Relaxed point defects in Hf3TaC4 (R-3m)

Each is one defect in a periodic cell, named by the atoms that it adds and removes. Nearby atoms may have rearranged, and its site needn't be the most stable one. Unless it was free, the lattice is the bulk crystal's, which may come from another functional.

Cu in place of one Hf atom (C36CuHf26Ta9), relaxed in r2SCAN:
72
Lattice="9.7351 0 0 -4.8676 -8.4309 0 12.9801 7.4941 -10.6176" pbc="T T T"
C 6.491 -1.873 -9.267
C 9.741 -1.872 -9.262
C 12.975 -1.874 -9.265
C 8.117 0.941 -9.262
C 11.359 0.938 -9.283
C 14.598 0.941 -9.27
C 9.732 3.743 -9.265
C 12.981 3.741 -9.27
C 16.227 3.748 -9.266
Hf 9.736 0.001 -7.951
Hf 12.982 -0.003 -7.967
Hf 11.356 2.814 -7.967
Hf 14.604 2.811 -7.963
Hf 4.869 -2.809 -7.944
Hf 8.113 -2.811 -7.946
Hf 11.356 -2.805 -7.945
Hf 6.49 0.001 -7.946
Hf 8.116 2.807 -7.945
C 6.488 -3.752 -6.574
C 9.739 -3.752 -6.573
C 3.244 -3.748 -6.562
C 4.862 -0.936 -6.574
C 8.113 -0.937 -6.569
C 11.365 -0.934 -6.571
C 6.487 1.879 -6.573
C 9.741 1.878 -6.571
C 12.98 1.873 -6.586
Ta 6.523 -1.855 -5.286
Ta 9.701 -1.855 -5.282
Ta 12.981 -1.86 -5.313
Ta 8.111 0.898 -5.282
Ta 11.361 0.939 -5.321
Ta 14.598 0.94 -5.32
Ta 9.747 3.741 -5.313
Ta 12.98 3.741 -5.32
Ta 16.215 3.741 -5.313
C 4.878 -2.804 -4.057
C 8.113 -2.847 -4.14
C 11.345 -2.803 -4.056
C 6.458 0.019 -4.14
C 9.766 0.018 -4.138
C 12.979 -0.002 -4.067
C 8.113 2.796 -4.056
C 11.356 2.81 -4.067
C 14.602 2.81 -4.068
Hf 3.244 -3.748 -2.684
Hf 6.503 -3.713 -2.677
Hf 9.721 -3.712 -2.677
Hf 4.904 -0.943 -2.677
Hf 11.32 -0.943 -2.677
Hf 6.513 1.844 -2.677
Hf 9.711 1.844 -2.677
Hf 12.979 1.873 -2.691
Cu 8.114 -0.936 -2.086
C 1.618 -4.686 -1.369
C 4.873 -4.686 -1.368
C 8.111 -4.672 -1.365
C 3.246 -1.867 -1.368
C 4.877 0.93 -1.365
C 11.348 0.931 -1.362
C 3.244 -7.444 -1.311
C 0.043 -1.899 -1.311
C 6.445 -1.899 -1.314
Hf 0 -5.62 -0.017
Hf 3.246 -5.626 -0.013
Hf 6.488 -5.621 -0.014
Hf 1.618 -2.806 -0.013
Hf 4.872 -2.808 -0.011
Hf 8.114 -2.806 -0.015
Hf 3.243 -0.001 -0.014
Hf 6.494 -0.001 -0.015
Hf 9.733 -0.001 -0.012

Cu in place of one Ta atom (C36CuHf27Ta8), relaxed in r2SCAN:
72
Lattice="9.7351 0 0 -4.8676 -8.4309 0 12.9801 7.4941 -10.6176" pbc="T T T"
Hf 16.229 1.866 -10.601
Hf 11.354 4.682 -10.614
Hf 14.598 4.69 -10.601
Hf 12.977 7.492 -10.614
Hf 19.467 7.492 -10.614
C 9.733 -1.879 -9.267
C 12.98 -1.877 -9.271
C 8.107 0.937 -9.267
C 11.352 0.934 -9.282
C 14.601 0.936 -9.267
C 9.732 3.748 -9.271
C 12.979 3.746 -9.267
C 16.223 3.746 -9.261
C 6.487 -1.876 -9.242
Hf 9.739 0.002 -7.953
Hf 12.965 0.002 -7.961
Hf 11.352 2.796 -7.961
Hf 4.881 -2.803 -7.906
Hf 8.094 -2.806 -7.907
Hf 11.36 -2.808 -7.933
Hf 6.484 -0.019 -7.907
Hf 8.116 2.811 -7.933
Hf 14.597 2.807 -7.934
C 3.248 -3.745 -6.561
C 9.728 -3.744 -6.557
C 8.193 -0.89 -6.599
C 11.355 -0.931 -6.568
C 14.518 -0.894 -6.582
C 6.489 1.866 -6.557
C 9.739 1.868 -6.567
C 12.972 1.869 -6.565
C 11.352 4.589 -6.582
Ta 1.614 -4.689 -5.29
Ta 8.075 -4.651 -5.318
Ta 4.887 -4.637 -5.308
Ta 3.295 -1.88 -5.308
Ta 9.712 -1.878 -5.311
Ta 4.877 0.888 -5.318
Ta 8.097 0.919 -5.311
Ta 11.359 0.938 -5.329
Cu 6.9 -1.637 -5.179
C 11.354 -2.819 -4.051
C 9.734 -0.001 -4.058
C 12.983 -0.006 -4.062
C 8.103 2.812 -4.051
C 11.354 2.816 -4.062
C 14.608 2.813 -4.056
C 4.775 -2.864 -4.044
C 8.181 -2.854 -4.026
C 6.487 0.081 -4.026
Hf 3.23 -3.756 -2.658
Hf 6.488 -3.726 -2.714
Hf 9.737 -3.748 -2.667
Hf 4.885 -0.949 -2.714
Hf 8.108 -0.939 -2.687
Hf 11.359 -0.942 -2.685
Hf 6.49 1.875 -2.667
Hf 9.731 1.877 -2.685
Hf 12.983 1.875 -2.686
C 4.865 -4.685 -1.352
C 8.106 -4.685 -1.354
C 3.243 -1.875 -1.352
C 6.489 -1.874 -1.372
C 4.863 0.931 -1.354
C 11.357 0.936 -1.358
C 1.616 -4.687 -1.338
C 9.734 -1.871 -1.344
C 8.114 0.935 -1.344
Hf -0.002 -5.622 -0.005
Hf 6.482 -5.617 -0.017
Hf 4.867 -2.81 -0.001
Hf 3.244 -0.009 -0.017

Cu in place of one C atom (C35CuHf27Ta9), relaxed in r2SCAN:
72
Lattice="9.7351 0 0 -4.8676 -8.4309 0 12.9801 7.4941 -10.6176" pbc="T T T"
Hf 8.107 -0.94 -10.606
C 6.488 -1.875 -9.277
C 9.737 -1.875 -9.273
C 12.98 -1.877 -9.271
C 8.112 0.939 -9.273
C 11.363 0.94 -9.272
C 14.597 0.938 -9.272
C 9.732 3.749 -9.271
C 12.979 3.742 -9.272
C 16.227 3.748 -9.273
Hf 4.869 -2.81 -7.957
Hf 11.356 -2.809 -7.952
Hf 9.83 0.055 -8.026
Hf 16.129 0.055 -8.031
Hf 8.113 2.808 -7.952
Hf 12.98 5.51 -8.031
Hf 12.979 -0.01 -7.93
Hf 11.349 2.814 -7.93
Hf 14.61 2.815 -7.93
C 6.486 -3.754 -6.563
C 9.741 -3.754 -6.564
C 3.245 -3.747 -6.569
C 4.859 -0.937 -6.563
C 11.366 -0.94 -6.564
C 6.487 1.882 -6.564
C 9.737 1.882 -6.564
C 12.981 1.874 -6.558
Cu 8.112 -0.937 -6.526
Ta 8.115 -4.673 -5.306
Ta 12.983 -1.861 -5.32
Ta 4.878 0.933 -5.306
Ta 11.353 0.934 -5.294
Ta 9.748 3.743 -5.32
Ta 16.218 3.743 -5.331
Ta 6.331 -1.965 -5.224
Ta 9.897 -1.965 -5.224
Ta 8.114 1.122 -5.224
C 8.112 -2.82 -4.054
C 6.482 0.004 -4.054
C 9.743 0.004 -4.052
C 12.981 0.009 -4.054
C 11.366 2.806 -4.054
C 14.596 2.806 -4.057
C 4.852 -2.819 -4.027
C 11.372 -2.818 -4.031
C 8.113 2.827 -4.031
Hf 6.495 -3.758 -2.662
Hf 9.728 -3.756 -2.655
Hf 3.247 -3.746 -2.682
Hf 4.86 -0.927 -2.662
Hf 8.115 -0.935 -2.709
Hf 11.359 -0.924 -2.651
Hf 6.479 1.872 -2.655
Hf 9.747 1.868 -2.651
Hf 12.978 1.872 -2.674
C 9.735 -1.875 -1.356
C 8.111 0.937 -1.356
C 11.359 0.938 -1.355
C 1.617 -4.687 -1.346
C 4.87 -4.687 -1.346
C 8.115 -4.687 -1.35
C 3.244 -1.87 -1.346
C 6.492 -1.873 -1.35
C 4.866 0.94 -1.35
Hf -0.002 -5.622 -0.012
Hf 3.247 -5.609 -0.019
Hf 6.486 -5.608 -0.014
Hf 1.634 -2.815 -0.019
Hf 4.867 -2.81 0.001
Hf 8.099 -2.808 -0.022
Hf 3.254 -0.01 -0.014
Hf 6.485 -0.013 -0.022
